Relaxed structures: I4/mmm ZrH2(101) on Cm ScAl3N4(010) [wurtzite (11-20)]

6 cells of ZrH2(101) on 1 of ScAl3N4(010), with [10-1] along [001]; the film is strained by −1.2% and −3.9% in the plane and +2.5% along its normal. The learned potential PET-MAD placed the film on the substrate, for up to three pairs of terminations. DFT then relaxed up to 6 Å on each side of the interface, with the rest of the substrate held and the rest of the film rigid, and the same atoms of each slab alone.

The interface (36 Al, 48 H, 48 N, 12 Sc and 24 Zr atoms), relaxed in r2SCAN+rVV10:
168
Lattice="5.592 0 0 0.0003 10.1111 0 0 0 43.2" pbc="T T F"
Sc 2.716 4.989 6.78
N 4.553 9.406 6.862
N 2.858 1.934 7.147
N 4.642 4.471 7.064
N 2.779 6.927 7.141
Al 3.014 0.13 7.231
Al 4.407 7.66 7.265
Al 4.484 2.709 7.358
N 1.727 4.414 8.475
Sc 0.026 10.06 8.457
Al 1.829 2.548 8.601
Al 5.574 5.096 8.554
N 0.002 7.06 8.609
Al 1.869 7.601 8.597
N 2.005 9.515 8.595
N 0.006 2.033 8.652
Sc 2.772 5.04 10.133
N 4.581 9.48 10.133
Al 2.841 0.035 10.201
N 2.82 2.008 10.206
Al 4.686 2.615 10.243
N 4.776 4.523 10.198
N 2.784 7.117 10.221
Al 4.636 7.603 10.226
N 0.002 2.079 11.787
Al 1.863 2.544 11.787
N 1.758 4.414 11.787
Al 0.037 5.108 11.787
N 0.039 7.068 11.787
Al 1.907 7.681 11.787
N 1.998 9.583 11.787
Sc 0.002 10.11 11.787
Al 2.833 0.052 13.388
N 2.835 2.012 13.388
Al 4.702 2.625 13.388
N 4.794 4.527 13.388
Sc 2.797 5.054 13.388
N 2.798 7.134 13.388
Al 4.659 7.6 13.388
N 4.554 9.47 13.388
N 0.002 2.079 14.988
Al 1.863 2.544 14.988
N 1.758 4.414 14.988
Al 0.037 5.108 14.988
N 0.039 7.068 14.988
Al 1.907 7.681 14.988
N 1.998 9.583 14.988
Sc 0.002 10.11 14.988
Al 2.833 0.052 16.589
N 2.835 2.012 16.589
Al 4.702 2.625 16.589
N 4.794 4.527 16.589
Sc 2.797 5.054 16.589
N 2.798 7.134 16.589
Al 4.659 7.6 16.589
N 4.554 9.47 16.589
N 0.002 2.079 18.19
Al 1.863 2.544 18.19
N 1.758 4.414 18.19
Al 0.037 5.108 18.19
N 0.039 7.068 18.19
Al 1.907 7.681 18.19
N 1.998 9.583 18.19
Sc 0.002 10.11 18.19
Al 2.829 0.038 19.791
N 2.814 2.014 19.808
Al 4.686 2.625 19.783
N 4.778 4.518 19.793
N 2.803 7.098 19.76
Al 4.654 7.582 19.759
N 4.554 9.462 19.774
Sc 2.776 5.023 19.857
N 0.048 6.994 21.309
Al 1.895 7.616 21.345
Sc 0.01 0.03 21.354
N 5.562 2.104 21.382
Al 1.832 2.55 21.409
Al 0.022 5.051 21.414
N 1.98 9.537 21.376
N 1.776 4.413 21.535
Al 4.635 7.555 22.821
N 4.521 9.396 22.84
Al 2.853 0.045 22.947
N 2.844 6.947 22.874
N 2.785 2.019 23.02
Al 4.676 2.528 23.049
N 4.777 4.482 23.064
Sc 2.748 4.888 23.276
N 5.567 1.637 24.415
N 0.126 7.233 24.35
Al 1.97 7.587 24.392
Al 5.562 5.359 24.543
N 2.149 9.438 24.504
Sc 0.038 9.713 24.484
Al 1.633 2.353 24.561
N 1.54 4.29 25.067
H 3.592 7.613 26.015
H 3.618 1.074 26.166
H 3.869 4.198 26.283
H 0.656 9.388 26.41
H 0.874 5.988 26.498
H 0.953 2.549 26.59
Zr 2.674 9.396 26.588
Zr 2.809 5.905 26.813
Zr 5.474 7.589 26.807
Zr 5.456 1.009 27.022
Zr 2.828 2.661 27.125
Zr 0.109 4.271 27.064
H 1.877 7.649 27.63
H 1.86 0.902 27.735
H 4.551 9.328 27.696
H 4.704 2.667 27.833
H 4.657 5.93 27.752
H 1.973 4.337 27.854
H 2.814 5.963 29.003
H 5.57 7.632 28.995
H 2.762 9.311 29.011
H 5.586 0.871 29.109
H 2.819 2.567 29.179
H 0.037 4.276 29.159
Zr 1.901 0.856 29.84
Zr 4.697 5.962 29.828
Zr 1.89 7.631 29.757
Zr 4.663 9.289 29.786
Zr 4.723 2.573 29.892
Zr 1.936 4.298 29.877
H 3.814 0.869 30.617
H 1.049 2.572 30.633
H 3.84 4.268 30.636
H 1.019 5.964 30.616
H 3.788 7.622 30.598
H 0.994 9.286 30.591
H 2.002 0.867 31.976
H 4.798 2.552 31.976
H 2.002 4.237 31.976
H 4.799 5.923 31.976
H 2.003 7.608 31.976
H 4.799 9.293 31.976
Zr 3.92 0.867 32.715
Zr 1.125 2.552 32.715
Zr 3.921 4.237 32.715
Zr 1.125 5.922 32.715
Zr 3.921 7.608 32.715
Zr 1.125 9.293 32.715
H 0.256 0.867 33.531
H 3.052 2.552 33.531
H 0.256 4.237 33.531
H 3.052 5.922 33.531
H 0.256 7.607 33.531
H 3.052 9.293 33.531
H 4.141 0.862 34.857
H 1.345 2.547 34.857
H 4.141 4.232 34.857
H 1.345 5.917 34.857
H 4.141 7.602 34.857
H 1.345 9.287 34.857
Zr 0.47 0.86 35.581
Zr 3.266 2.545 35.581
Zr 0.47 4.23 35.581
Zr 3.266 5.915 35.581
Zr 0.47 7.601 35.581
Zr 3.266 9.286 35.581
H 2.361 0.864 36.493
H 5.157 2.549 36.493
H 2.361 4.234 36.493
H 5.157 5.919 36.493
H 2.361 7.604 36.493
H 5.157 9.29 36.493

The strained slab of I4/mmm ZrH2(101) alone (48 H and 24 Zr atoms), relaxed in r2SCAN+rVV10:
72
Lattice="5.592 0 0 0.0003 10.1111 0 0 0 24" pbc="T T F"
H 3.433 0.764 6.782
H 0.637 2.449 6.782
H 3.433 4.134 6.782
H 0.637 5.819 6.782
H 3.433 7.504 6.782
H 0.638 9.19 6.782
Zr 5.322 0.764 7.69
Zr 2.526 2.449 7.69
Zr 5.322 4.134 7.69
Zr 2.526 5.819 7.691
Zr 5.322 7.505 7.691
Zr 2.527 9.19 7.69
H 1.649 0.764 8.418
H 4.445 2.449 8.418
H 1.649 4.135 8.418
H 4.445 5.82 8.418
H 1.649 7.505 8.418
H 4.445 9.19 8.418
H 5.475 0.768 9.735
H 2.679 2.453 9.735
H 5.475 4.138 9.735
H 2.679 5.823 9.735
H 5.475 7.508 9.735
H 2.679 9.194 9.735
Zr 1.808 0.769 10.554
Zr 4.604 2.454 10.554
Zr 1.809 4.139 10.554
Zr 4.605 5.824 10.553
Zr 1.809 7.51 10.553
Zr 4.605 9.195 10.554
H 3.732 0.769 11.317
H 0.936 2.455 11.317
H 3.733 4.14 11.317
H 0.937 5.825 11.317
H 3.733 7.51 11.317
H 0.937 9.195 11.317
H 2.013 0.773 12.668
H 4.809 2.458 12.668
H 2.014 4.144 12.668
H 4.81 5.829 12.668
H 2.014 7.514 12.668
H 4.81 9.199 12.668
Zr 3.932 0.773 13.408
Zr 1.136 2.458 13.408
Zr 3.932 4.143 13.408
Zr 1.136 5.829 13.408
Zr 3.932 7.514 13.408
Zr 1.136 9.199 13.408
H 0.267 0.773 14.223
H 3.063 2.458 14.223
H 0.267 4.143 14.223
H 3.063 5.828 14.223
H 0.267 7.513 14.223
H 3.063 9.199 14.223
H 4.152 0.768 15.55
H 1.356 2.453 15.55
H 4.152 4.138 15.55
H 1.356 5.823 15.55
H 4.152 7.508 15.55
H 1.356 9.194 15.55
Zr 0.481 0.766 16.273
Zr 3.277 2.451 16.273
Zr 0.481 4.136 16.273
Zr 3.277 5.822 16.273
Zr 0.481 7.507 16.273
Zr 3.277 9.192 16.273
H 2.372 0.77 17.186
H 5.168 2.455 17.186
H 2.372 4.14 17.186
H 5.168 5.826 17.186
H 2.372 7.511 17.186
H 5.168 9.196 17.186
